Relaxed structures from a DFT study of an adlayer of Al(CH3) on Ni(111)

They can include metastable forms and reference structures, such as a clean host or a free molecule. Learned potentials proposed many of the starting structures, and made any amorphous part.

A slab (Al5C5H15Ni64, net moment 34.9 μB), relaxed in rev-vdW-DF2 with the first 32 atoms held:
89
Lattice="9.8909 0 0 -4.9455 8.5658 0 0 0 25" pbc="T T F"
Ni 0 0 6
Ni 2.473 0 6
Ni 4.946 0 6
Ni 7.418 0 6
Ni -1.236 2.141 6
Ni 1.236 2.141 6
Ni 3.709 2.141 6
Ni 6.182 2.141 6
Ni -2.473 4.283 6
Ni 0 4.283 6
Ni 2.473 4.283 6
Ni 4.946 4.283 6
Ni -3.709 6.424 6
Ni -1.236 6.424 6
Ni 1.236 6.424 6
Ni 3.709 6.424 6
Ni 0 1.428 8.019
Ni 2.473 1.428 8.019
Ni 4.946 1.428 8.019
Ni 7.418 1.428 8.019
Ni -1.236 3.569 8.019
Ni 1.236 3.569 8.019
Ni 3.709 3.569 8.019
Ni 6.182 3.569 8.019
Ni -2.473 5.71 8.019
Ni 0 5.71 8.019
Ni 2.473 5.71 8.019
Ni 4.946 5.71 8.019
Ni -3.709 7.852 8.019
Ni -1.236 7.852 8.019
Ni 1.236 7.852 8.019
Ni 3.709 7.852 8.019
Ni 3.703 0.699 10.029
Ni 6.2 0.697 10.018
Ni 8.655 0.722 10.047
Ni 2.477 2.845 10.023
Ni 4.949 2.863 10.018
Ni 7.438 2.856 10.04
Ni 1.222 4.978 10.014
Ni 3.734 4.993 10.034
Ni 6.197 4.976 10.047
Ni 0.004 7.129 10.023
Ni 2.492 7.146 10.034
Ni 4.949 7.129 9.992
Ni 1.257 0.714 10.051
Ni 0.009 2.853 10.079
Ni -1.224 4.989 10.079
Ni -2.454 7.14 10.05
Ni 4.958 0.022 12.02
Ni 3.749 2.113 12.022
Ni 6.157 2.111 11.973
Ni 2.491 4.321 11.988
Ni 1.294 6.395 11.989
Ni 3.731 6.42 12.041
Ni 6.152 6.429 11.985
Ni 4.949 8.511 11.986
Ni 0.036 4.286 12.117
Ni 4.949 4.262 12.124
Ni -1.198 6.432 12.148
Ni -2.465 8.552 12.139
Ni 2.472 8.554 12.123
Ni -1.214 2.123 12.152
Ni 1.278 2.144 12.15
Ni -2.465 4.283 12.152
Al 0.081 1.168 13.931
Al 7.202 2.708 13.924
Al 2.699 3.039 13.894
Al -2.641 5.879 13.929
Al 0.285 7.217 13.892
C 2.872 3.272 15.838
C 0.576 7.247 15.836
C 0.14 0.879 15.877
C 6.871 2.514 15.856
C -2.856 6.066 15.878
H 3.607 4.067 16.044
H 1.635 7.472 16.04
H 6.813 1.447 16.12
H 5.91 2.982 16.121
H 9.312 0.095 16.166
H 1.144 0.547 16.184
H 5.999 5.829 16.169
H -2.647 7.101 16.188
H 3.214 2.35 16.335
H 1.914 3.57 16.292
H 0.342 6.272 16.291
H -0.041 8.012 16.334
H -0.102 1.789 16.445
H -2.184 5.402 16.441
H 7.656 2.976 16.473

A slab (Al5C5H15Ni64, net moment 35 μB), relaxed in rev-vdW-DF2 with the first 32 atoms held:
89
Lattice="9.8909 0 0 -4.9455 8.5658 0 0 0 25" pbc="T T F"
Ni 0 0 6
Ni 2.473 0 6
Ni 4.946 0 6
Ni 7.418 0 6
Ni -1.236 2.141 6
Ni 1.236 2.141 6
Ni 3.709 2.141 6
Ni 6.182 2.141 6
Ni -2.473 4.283 6
Ni 0 4.283 6
Ni 2.473 4.283 6
Ni 4.946 4.283 6
Ni -3.709 6.424 6
Ni -1.236 6.424 6
Ni 1.236 6.424 6
Ni 3.709 6.424 6
Ni 0 1.428 8.019
Ni 2.473 1.428 8.019
Ni 4.946 1.428 8.019
Ni 7.418 1.428 8.019
Ni -1.236 3.569 8.019
Ni 1.236 3.569 8.019
Ni 3.709 3.569 8.019
Ni 6.182 3.569 8.019
Ni -2.473 5.71 8.019
Ni 0 5.71 8.019
Ni 2.473 5.71 8.019
Ni 4.946 5.71 8.019
Ni -3.709 7.852 8.019
Ni -1.236 7.852 8.019
Ni 1.236 7.852 8.019
Ni 3.709 7.852 8.019
Ni 1.256 0.72 10.045
Ni 3.71 0.695 10.032
Ni 6.2 0.696 10.032
Ni 8.655 0.72 10.043
Ni 2.475 2.856 10.04
Ni 4.955 2.868 10.017
Ni 7.436 2.857 10.041
Ni -1.222 4.976 10.047
Ni 1.239 4.976 10.046
Ni -2.471 7.14 10.031
Ni 0.01 7.143 9.993
Ni 2.491 7.141 10.031
Ni 4.955 7.126 9.984
Ni 0.009 2.853 10.081
Ni 3.721 4.979 10.056
Ni 6.189 4.979 10.056
Ni 3.761 2.105 11.983
Ni 6.161 2.107 11.984
Ni -1.185 6.446 11.989
Ni 1.216 6.445 11.989
Ni 3.758 6.431 12.022
Ni 6.162 6.429 12.022
Ni 4.961 8.511 11.969
Ni 0.016 8.552 12.038
Ni -2.458 4.313 12.147
Ni 0.016 4.294 12.121
Ni 2.487 4.312 12.146
Ni 4.96 4.255 12.139
Ni -2.457 8.546 12.133
Ni 2.489 8.548 12.131
Ni -1.228 2.132 12.151
Ni 1.26 2.131 12.152
Al 0.015 1.14 13.926
Al 2.734 2.783 13.924
Al 7.192 2.785 13.925
Al -2.4 5.993 13.897
Al 2.433 5.991 13.896
C -2.287 6.245 15.844
C 2.318 6.241 15.842
C 0.017 0.765 15.859
C 3.01 2.685 15.871
C 6.915 2.688 15.873
H 0.91 0.178 16.127
H 9.018 0.175 16.127
H -1.946 7.271 16.057
H 1.979 7.268 16.057
H 3.315 1.666 16.159
H 6.609 1.67 16.161
H 3.809 3.377 16.179
H 6.117 3.381 16.18
H -1.563 5.548 16.293
H 1.592 5.545 16.29
H -3.259 6.094 16.338
H 3.289 6.088 16.338
H 2.103 2.943 16.438
H 7.822 2.945 16.44
H 0.015 1.679 16.471

A slab (Al5C5H15Ni64, net moment 34.8 μB), relaxed in rev-vdW-DF2 with the first 32 atoms held:
89
Lattice="9.8909 0 0 -4.9455 8.5658 0 0 0 25" pbc="T T F"
Ni 0 0 6
Ni 2.473 0 6
Ni 4.946 0 6
Ni 7.418 0 6
Ni -1.236 2.141 6
Ni 1.236 2.141 6
Ni 3.709 2.141 6
Ni 6.182 2.141 6
Ni -2.473 4.283 6
Ni 0 4.283 6
Ni 2.473 4.283 6
Ni 4.946 4.283 6
Ni -3.709 6.424 6
Ni -1.236 6.424 6
Ni 1.236 6.424 6
Ni 3.709 6.424 6
Ni 0 1.428 8.019
Ni 2.473 1.428 8.019
Ni 4.946 1.428 8.019
Ni 7.418 1.428 8.019
Ni -1.236 3.569 8.019
Ni 1.236 3.569 8.019
Ni 3.709 3.569 8.019
Ni 6.182 3.569 8.019
Ni -2.473 5.71 8.019
Ni 0 5.71 8.019
Ni 2.473 5.71 8.019
Ni 4.946 5.71 8.019
Ni -3.709 7.852 8.019
Ni -1.236 7.852 8.019
Ni 1.236 7.852 8.019
Ni 3.709 7.852 8.019
Ni 1.245 0.699 10.018
Ni 3.708 0.724 10.023
Ni 6.196 0.715 10.034
Ni -0.008 2.848 10.012
Ni 2.492 2.86 10.042
Ni -1.222 4.986 10.03
Ni 3.71 4.981 10.021
Ni -2.47 7.137 10.028
Ni 0.023 7.12 10.013
Ni 2.462 7.131 10.037
Ni 4.968 7.132 10.015
Ni 8.656 0.71 10.051
Ni 4.962 2.851 10.053
Ni 7.426 2.854 10.069
Ni 1.257 4.999 10.066
Ni 6.197 4.986 10.057
Ni 1.209 2.096 11.972
Ni 0.057 4.225 12.031
Ni 3.754 6.434 11.961
Ni -1.235 6.465 11.992
Ni -4.927 8.545 12.042
Ni -0.035 8.532 11.966
Ni 2.472 0.005 12.06
Ni -1.215 2.114 12.078
Ni 3.757 2.112 12.108
Ni 4.934 4.301 12.059
Ni -3.691 6.426 12.071
Ni 2.509 8.521 12.091
Ni 6.208 2.119 12.152
Ni -2.412 4.299 12.154
Ni 2.494 4.268 12.172
Ni 1.207 6.425 12.22
Al 6.016 0.477 13.904
Al 2.305 2.618 13.91
Al -0.889 5.213 13.894
Al 2.783 5.845 13.94
Al 6.124 3.662 13.95
C 2.093 2.295 15.839
C 5.744 0.367 15.851
C 6.003 3.838 15.91
C -0.715 5.262 15.855
C 3.102 6.019 15.875
H 1.947 1.213 15.994
H 4.153 6.314 16.024
H 0.451 7.926 16.128
H 4.971 1.084 16.164
H 1.202 2.817 16.223
H 6.181 4.883 16.207
H 0.313 5.52 16.151
H 5.007 3.549 16.276
H -0.96 4.286 16.3
H -1.394 6.012 16.292
H 2.469 6.797 16.322
H 6.662 0.586 16.418
H 2.958 2.612 16.439
H 6.747 3.207 16.418
H 2.931 5.081 16.422

A slab (Al5C5H15Ni64, net moment 35.1 μB), relaxed in rev-vdW-DF2 with the first 32 atoms held:
89
Lattice="9.8909 0 0 -4.9455 8.5658 0 0 0 25" pbc="T T F"
Ni 0 0 6
Ni 2.473 0 6
Ni 4.946 0 6
Ni 7.418 0 6
Ni -1.236 2.141 6
Ni 1.236 2.141 6
Ni 3.709 2.141 6
Ni 6.182 2.141 6
Ni -2.473 4.283 6
Ni 0 4.283 6
Ni 2.473 4.283 6
Ni 4.946 4.283 6
Ni -3.709 6.424 6
Ni -1.236 6.424 6
Ni 1.236 6.424 6
Ni 3.709 6.424 6
Ni 0 1.428 8.019
Ni 2.473 1.428 8.019
Ni 4.946 1.428 8.019
Ni 7.418 1.428 8.019
Ni -1.236 3.569 8.019
Ni 1.236 3.569 8.019
Ni 3.709 3.569 8.019
Ni 6.182 3.569 8.019
Ni -2.473 5.71 8.019
Ni 0 5.71 8.019
Ni 2.473 5.71 8.019
Ni 4.946 5.71 8.019
Ni -3.709 7.852 8.019
Ni -1.236 7.852 8.019
Ni 1.236 7.852 8.019
Ni 3.709 7.852 8.019
Ni 3.706 0.692 10.03
Ni 6.201 0.702 10.021
Ni 2.475 2.845 10.018
Ni 4.952 2.871 10.016
Ni 7.435 2.856 10.03
Ni -1.229 4.973 10.035
Ni 1.226 4.988 10.032
Ni 3.734 4.977 10.016
Ni -2.48 7.139 10.035
Ni 0.024 7.141 10
Ni 2.479 7.148 10.02
Ni 4.963 7.138 10.029
Ni 1.244 0.709 10.074
Ni 8.67 0.713 10.068
Ni 0.008 2.847 10.075
Ni 6.186 4.989 10.075
Ni 3.761 2.101 11.994
Ni 6.152 2.108 11.965
Ni 2.479 4.318 11.999
Ni -1.168 6.445 11.95
Ni 1.249 6.427 12.034
Ni 3.676 6.391 11.959
Ni 0.026 8.548 12.034
Ni 8.646 2.142 12.14
Ni 1.292 2.153 12.136
Ni -2.454 4.293 12.129
Ni 0.02 4.294 12.113
Ni -3.679 6.41 12.129
Ni -2.436 8.549 12.11
Ni 4.956 8.529 12.14
Ni 2.476 8.551 12.092
Ni 4.932 4.259 12.165
Al 7.116 2.788 13.916
Al 2.787 3.006 13.884
Al -2.163 5.877 13.911
Al 4.738 6.876 13.913
Al 0.047 1.434 13.97
C 2.976 3.082 15.838
C -1.799 6.099 15.833
C 4.456 6.625 15.845
C 0.061 1.421 15.946
C 6.783 2.723 15.856
H 6.449 1.714 16.149
H 5.986 3.433 16.122
H 3.929 3.554 16.109
H -0.838 5.619 16.079
H 4.544 5.558 16.099
H 3.438 6.95 16.118
H -1.704 7.174 16.06
H 0.944 0.886 16.327
H 9.055 0.926 16.343
H 2.966 2.074 16.278
H 0.092 2.447 16.344
H 2.165 3.668 16.298
H 7.672 2.98 16.449
H -2.577 5.673 16.482
H 5.174 7.182 16.461

A slab (Al6C6H18Ni64, net moment 33.9 μB), relaxed in rev-vdW-DF2 with the first 32 atoms held:
94
Lattice="9.8909 0 0 -4.9455 8.5658 0 0 0 25" pbc="T T F"
Ni 0 0 6
Ni 2.473 0 6
Ni 4.946 0 6
Ni 7.418 0 6
Ni -1.236 2.141 6
Ni 1.236 2.141 6
Ni 3.709 2.141 6
Ni 6.182 2.141 6
Ni -2.473 4.283 6
Ni 0 4.283 6
Ni 2.473 4.283 6
Ni 4.946 4.283 6
Ni -3.709 6.424 6
Ni -1.236 6.424 6
Ni 1.236 6.424 6
Ni 3.709 6.424 6
Ni 0 1.428 8.019
Ni 2.473 1.428 8.019
Ni 4.946 1.428 8.019
Ni 7.418 1.428 8.019
Ni -1.236 3.569 8.019
Ni 1.236 3.569 8.019
Ni 3.709 3.569 8.019
Ni 6.182 3.569 8.019
Ni -2.473 5.71 8.019
Ni 0 5.71 8.019
Ni 2.473 5.71 8.019
Ni 4.946 5.71 8.019
Ni -3.709 7.852 8.019
Ni -1.236 7.852 8.019
Ni 1.236 7.852 8.019
Ni 3.709 7.852 8.019
Ni 3.704 0.707 10.03
Ni 6.19 0.729 10.01
Ni 8.672 0.721 10.031
Ni 4.953 2.833 10.049
Ni 7.423 2.838 10.047
Ni -1.212 4.998 10.048
Ni 1.255 4.978 10.031
Ni 3.711 5 10.046
Ni 6.192 4.991 9.963
Ni -2.45 7.135 10.047
Ni -0.008 7.12 10.01
Ni 2.501 7.123 10.009
Ni 4.942 7.143 10.047
Ni 1.242 0.717 10.074
Ni 0.019 2.849 10.075
Ni 2.477 2.841 10.074
Ni 5.007 4.296 11.971
Ni 7.393 4.301 11.97
Ni 6.194 6.365 11.97
Ni 1.259 6.458 11.967
Ni 0.052 8.529 11.966
Ni 2.449 8.539 11.966
Ni 9.876 0.002 12.137
Ni 1.254 2.131 12.122
Ni 3.732 2.097 12.138
Ni -1.229 2.171 12.137
Ni 0.042 4.296 12.137
Ni 2.529 4.26 12.136
Ni -2.485 8.529 12.137
Ni 6.198 2.125 12.169
Ni -1.214 6.418 12.17
Ni 3.72 6.418 12.164
Al 3.92 0.479 13.915
Al 8.385 0.649 13.915
Al 4.022 3.613 13.918
Al -1.415 3.785 13.919
Al 1.351 5.261 13.914
Al -3.788 7.56 13.919
C 4.127 0.232 15.86
C 8.067 0.592 15.86
C 4.335 3.667 15.864
C -1.616 4.026 15.865
C 1.463 5.562 15.86
C -3.897 7.262 15.865
H 7.266 1.296 16.13
H 5.137 2.963 16.135
H -1.407 5.072 16.137
H 2.473 5.905 16.129
H 4.984 6.92 16.136
H -1.026 7.751 16.13
H 5.156 0.466 16.174
H 7.247 3.791 16.181
H 4.645 4.674 16.179
H 0.746 6.335 16.174
H -3.18 6.489 16.179
H 2.809 8.149 16.171
H 3.441 0.87 16.437
H 8.963 0.865 16.437
H -0.928 3.386 16.438
H 3.438 3.391 16.439
H 1.255 4.648 16.436
H -3.687 8.176 16.439

A slab (Al6C6H18Ni64, net moment 33.6 μB), relaxed in rev-vdW-DF2 with the first 32 atoms held:
94
Lattice="9.8909 0 0 -4.9455 8.5658 0 0 0 25" pbc="T T F"
Ni 0 0 6
Ni 2.473 0 6
Ni 4.946 0 6
Ni 7.418 0 6
Ni -1.236 2.141 6
Ni 1.236 2.141 6
Ni 3.709 2.141 6
Ni 6.182 2.141 6
Ni -2.473 4.283 6
Ni 0 4.283 6
Ni 2.473 4.283 6
Ni 4.946 4.283 6
Ni -3.709 6.424 6
Ni -1.236 6.424 6
Ni 1.236 6.424 6
Ni 3.709 6.424 6
Ni 0 1.428 8.019
Ni 2.473 1.428 8.019
Ni 4.946 1.428 8.019
Ni 7.418 1.428 8.019
Ni -1.236 3.569 8.019
Ni 1.236 3.569 8.019
Ni 3.709 3.569 8.019
Ni 6.182 3.569 8.019
Ni -2.473 5.71 8.019
Ni 0 5.71 8.019
Ni 2.473 5.71 8.019
Ni 4.946 5.71 8.019
Ni -3.709 7.852 8.019
Ni -1.236 7.852 8.019
Ni 1.236 7.852 8.019
Ni 3.709 7.852 8.019
Ni 1.249 0.712 10.021
Ni 3.706 0.724 10.016
Ni 6.208 0.718 10.044
Ni 8.649 0.704 10.049
Ni 0.007 2.842 10.013
Ni -1.22 4.98 10.024
Ni 3.71 4.984 10.026
Ni -2.475 7.14 10.027
Ni 0.024 7.114 9.997
Ni 4.966 7.125 9.999
Ni 4.961 2.848 10.059
Ni 2.484 2.855 10.069
Ni 7.417 2.855 10.054
Ni 1.261 5 10.059
Ni 6.195 4.986 10.059
Ni 2.467 7.145 10.062
Ni -0.027 8.519 11.924
Ni -1.222 2.165 12.037
Ni 0.065 4.229 12.022
Ni 3.77 6.432 11.97
Ni -1.232 6.463 11.982
Ni -4.889 8.509 12.003
Ni 1.199 2.081 12.068
Ni 3.77 2.097 12.113
Ni -2.404 4.307 12.148
Ni 4.937 4.292 12.067
Ni -3.682 6.414 12.077
Ni -2.46 8.563 12.064
Ni 6.214 2.123 12.179
Ni 2.499 4.282 12.171
Ni 1.197 6.416 12.194
Ni 2.5 8.521 12.254
Al 5.78 0.512 13.929
Al 9.008 0.832 13.911
Al 2.416 2.687 13.934
Al -0.859 5.232 13.885
Al 2.737 5.911 13.934
Al 6.151 3.702 13.959
C 5.301 0.314 15.832
C -0.662 5.302 15.845
H 4.209 0.186 15.895
C 9.054 0.942 15.879
C 2.314 2.454 15.888
C 6.103 3.888 15.923
C 3.118 6.035 15.866
H 4.201 6.192 15.991
H 2.073 1.406 16.121
H 0.364 5.586 16.123
H -0.563 1.955 16.207
H 6.309 4.931 16.206
H -0.098 0.24 16.297
H 8.074 0.695 16.314
H 1.527 3.088 16.326
H 5.119 3.617 16.332
H -0.885 4.33 16.311
H -1.345 6.049 16.28
H 2.604 6.883 16.34
H 0.818 7.987 16.277
H 5.577 1.184 16.445
H 3.264 2.696 16.385
H 6.861 3.251 16.404
H 2.845 5.122 16.413

A slab (Al6C6H18Ni64, net moment 33.9 μB), relaxed in rev-vdW-DF2 with the first 32 atoms held:
94
Lattice="9.8909 0 0 -4.9455 8.5658 0 0 0 25" pbc="T T F"
Ni 0 0 6
Ni 2.473 0 6
Ni 4.946 0 6
Ni 7.418 0 6
Ni -1.236 2.141 6
Ni 1.236 2.141 6
Ni 3.709 2.141 6
Ni 6.182 2.141 6
Ni -2.473 4.283 6
Ni 0 4.283 6
Ni 2.473 4.283 6
Ni 4.946 4.283 6
Ni -3.709 6.424 6
Ni -1.236 6.424 6
Ni 1.236 6.424 6
Ni 3.709 6.424 6
Ni 0 1.428 8.019
Ni 2.473 1.428 8.019
Ni 4.946 1.428 8.019
Ni 7.418 1.428 8.019
Ni -1.236 3.569 8.019
Ni 1.236 3.569 8.019
Ni 3.709 3.569 8.019
Ni 6.182 3.569 8.019
Ni -2.473 5.71 8.019
Ni 0 5.71 8.019
Ni 2.473 5.71 8.019
Ni 4.946 5.71 8.019
Ni -3.709 7.852 8.019
Ni -1.236 7.852 8.019
Ni 1.236 7.852 8.019
Ni 3.709 7.852 8.019
Ni 3.694 0.697 10.014
Ni 6.21 0.697 10.009
Ni 2.474 2.844 10.014
Ni 4.952 2.871 10.011
Ni 7.438 2.858 10.024
Ni 1.224 4.975 10.014
Ni 3.735 4.978 10.011
Ni 0.007 7.13 10.007
Ni 4.968 7.138 10.024
Ni 2.482 7.155 10.009
Ni 1.246 0.705 10.078
Ni 8.664 0.709 10.078
Ni 0.006 2.851 10.077
Ni -1.224 4.99 10.075
Ni 6.191 4.991 10.076
Ni -2.462 7.135 10.074
Ni 6.155 2.11 11.948
Ni 3.684 6.39 11.948
Ni 4.96 0.037 11.981
Ni 3.758 2.113 11.992
Ni 2.49 4.311 11.992
Ni 1.293 6.389 11.981
Ni 2.507 0 12.13
Ni 8.652 2.134 12.131
Ni 1.295 2.156 12.134
Ni -2.457 4.269 12.13
Ni 0.035 4.282 12.13
Ni -3.693 6.415 12.128
Ni -1.152 6.453 12.123
Ni 4.954 8.535 12.133
Ni 4.94 4.261 12.166
Ni 2.462 8.541 12.173
Al 7.128 2.701 13.909
Al 2.782 3.013 13.883
Al 4.689 6.928 13.909
Al 0.389 7.341 13.871
Al 0.056 1.438 13.967
Al -2.355 5.756 13.963
C 6.765 2.574 15.841
C 2.974 3.113 15.838
C 4.4 6.673 15.841
C 0.659 7.491 15.814
C 0.075 1.447 15.945
C -2.233 5.822 15.936
H 1.597 8.03 16.007
H 6.558 1.533 16.126
H 5.872 3.167 16.088
H 3.892 3.653 16.101
H 4.479 5.604 16.086
H 3.393 7.004 16.129
H 0.973 0.941 16.33
H 3.037 2.108 16.284
H 0.078 2.478 16.33
H 2.128 3.643 16.302
H -1.314 5.324 16.284
H 0.731 6.503 16.294
H -2.204 6.865 16.286
H -0.157 8.049 16.298
H 9.084 0.934 16.354
H 6.802 5.327 16.413
H 7.597 2.941 16.457
H 5.131 7.215 16.456

A slab (Al6C6H18Ni64, net moment 33.6 μB), relaxed in rev-vdW-DF2 with the first 32 atoms held:
94
Lattice="9.8909 0 0 -4.9455 8.5658 0 0 0 25" pbc="T T F"
Ni 0 0 6
Ni 2.473 0 6
Ni 4.946 0 6
Ni 7.418 0 6
Ni -1.236 2.141 6
Ni 1.236 2.141 6
Ni 3.709 2.141 6
Ni 6.182 2.141 6
Ni -2.473 4.283 6
Ni 0 4.283 6
Ni 2.473 4.283 6
Ni 4.946 4.283 6
Ni -3.709 6.424 6
Ni -1.236 6.424 6
Ni 1.236 6.424 6
Ni 3.709 6.424 6
Ni 0 1.428 8.019
Ni 2.473 1.428 8.019
Ni 4.946 1.428 8.019
Ni 7.418 1.428 8.019
Ni -1.236 3.569 8.019
Ni 1.236 3.569 8.019
Ni 3.709 3.569 8.019
Ni 6.182 3.569 8.019
Ni -2.473 5.71 8.019
Ni 0 5.71 8.019
Ni 2.473 5.71 8.019
Ni 4.946 5.71 8.019
Ni -3.709 7.852 8.019
Ni -1.236 7.852 8.019
Ni 1.236 7.852 8.019
Ni 3.709 7.852 8.019
Ni 1.261 0.69 9.997
Ni 6.202 0.701 9.999
Ni 8.652 0.716 10.027
Ni 4.94 2.846 10.049
Ni -0.003 2.865 10.016
Ni 2.499 2.86 10.044
Ni 7.43 2.853 10.021
Ni 6.189 4.983 10.013
Ni 0.001 7.125 10.027
Ni 4.962 7.121 10.024
Ni 3.703 0.721 10.062
Ni -1.225 4.996 10.069
Ni 1.252 4.989 10.059
Ni 3.708 4.997 10.054
Ni -2.448 7.141 10.059
Ni 2.486 7.127 10.059
Ni 1.21 2.095 11.924
Ni 0.004 0.039 11.982
Ni 5.006 0.007 11.97
Ni 6.238 2.085 12.004
Ni 4.96 4.306 12.036
Ni -3.644 6.37 12.022
Ni -1.223 2.139 12.064
Ni 0.061 4.238 12.113
Ni 7.381 4.223 12.068
Ni 1.228 6.433 12.067
Ni 3.778 6.449 12.148
Ni 2.5 8.556 12.077
Ni 2.505 4.265 12.18
Ni -1.21 6.423 12.171
Ni -2.513 8.557 12.194
Ni 3.736 2.097 12.255
Al 2.069 2.655 13.93
Al 5.298 2.975 13.911
Al -1.291 4.828 13.934
Al 5.326 7.377 13.885
Al -0.972 8.053 13.934
Al 2.444 5.845 13.959
C 1.587 2.456 15.831
C 5.522 7.449 15.845
H 0.5 2.282 15.888
C 5.341 3.089 15.879
C -1.392 4.595 15.889
C 2.398 6.032 15.923
C -0.591 8.177 15.866
H 0.495 8.316 15.991
H -1.631 3.546 16.122
H -3.347 7.746 16.122
H 5.628 4.1 16.205
H 2.61 7.075 16.206
H 3.855 0.469 16.337
H 2.083 1.59 16.292
H 6.069 2.379 16.3
H 4.357 2.858 16.312
H -2.179 5.228 16.327
H 1.413 5.768 16.333
H 5.311 6.474 16.31
H 4.83 8.187 16.28
H 1.82 3.344 16.435
H -0.442 4.839 16.384
H 3.153 5.392 16.404
H -0.879 7.27 16.416

A slab (Al7C7H21Ni64, net moment 32.4 μB), relaxed in rev-vdW-DF2 with the first 32 atoms held:
99
Lattice="9.8909 0 0 -4.9455 8.5658 0 0 0 25" pbc="T T F"
Ni 0 0 6
Ni 2.473 0 6
Ni 4.946 0 6
Ni 7.418 0 6
Ni -1.236 2.141 6
Ni 1.236 2.141 6
Ni 3.709 2.141 6
Ni 6.182 2.141 6
Ni -2.473 4.283 6
Ni 0 4.283 6
Ni 2.473 4.283 6
Ni 4.946 4.283 6
Ni -3.709 6.424 6
Ni -1.236 6.424 6
Ni 1.236 6.424 6
Ni 3.709 6.424 6
Ni 0 1.428 8.019
Ni 2.473 1.428 8.019
Ni 4.946 1.428 8.019
Ni 7.418 1.428 8.019
Ni -1.236 3.569 8.019
Ni 1.236 3.569 8.019
Ni 3.709 3.569 8.019
Ni 6.182 3.569 8.019
Ni -2.473 5.71 8.019
Ni 0 5.71 8.019
Ni 2.473 5.71 8.019
Ni 4.946 5.71 8.019
Ni -3.709 7.852 8.019
Ni -1.236 7.852 8.019
Ni 1.236 7.852 8.019
Ni 3.709 7.852 8.019
Ni 1.248 0.692 10.017
Ni 6.199 0.716 10.047
Ni 8.648 0.712 10.032
Ni 4.949 2.83 10.043
Ni 0.014 2.856 10.018
Ni 1.246 4.975 10.045
Ni 3.701 5.006 10.004
Ni 6.216 4.987 9.996
Ni -2.456 7.141 10.039
Ni -0.001 7.132 10.007
Ni 2.479 7.135 10.042
Ni 4.963 7.135 10.025
Ni 3.711 0.723 10.068
Ni 7.414 2.846 10.055
Ni 2.499 2.859 10.064
Ni -1.225 4.985 10.079
Ni 4.963 4.333 11.905
Ni 9.87 0.019 12.04
Ni 1.238 2.086 11.977
Ni -1.196 2.154 12.031
Ni -3.662 6.37 12.034
Ni 1.192 6.39 12.007
Ni 0.05 8.527 11.999
Ni 7.388 4.236 12.139
Ni 2.536 4.35 12.144
Ni 3.795 6.423 12.073
Ni -1.222 6.459 12.089
Ni 6.169 2.113 12.192
Ni 0.054 4.239 12.168
Ni -2.492 8.549 12.159
Ni 2.483 8.517 12.16
Ni 3.691 2.174 12.273
Al 3.901 0.463 13.949
Al 1.504 3.24 13.921
Al 5.054 3.373 13.927
Al -1.247 5.061 13.945
Al 2.415 6.772 13.903
Al -3.936 7.701 13.909
Al 7.63 1.451 13.954
C 5.048 3.867 15.837
C 4.205 0.332 15.899
C 7.837 1.543 15.918
C 1.496 2.92 15.871
C -1.314 5.196 15.912
C 2.26 6.557 15.859
C -4.122 7.659 15.874
H 4.271 4.626 16.014
H 1.289 1.855 16.06
H 6.015 4.305 16.124
H 2.044 5.51 16.115
H 5.222 0.665 16.151
H -1.036 1.87 16.174
H -2.129 5.861 16.234
H 5.497 6.648 16.212
H -0.853 7.862 16.248
H 4.976 8.349 16.198
H 2.471 3.154 16.321
H -0.37 5.602 16.305
H 1.439 7.174 16.253
H 7.667 0.567 16.393
H 7.132 2.259 16.364
H 0.731 3.508 16.396
H -1.478 4.213 16.376
H 3.182 6.846 16.382
H -3.195 7.95 16.386
H 3.498 0.96 16.461
H 4.85 3.016 16.504
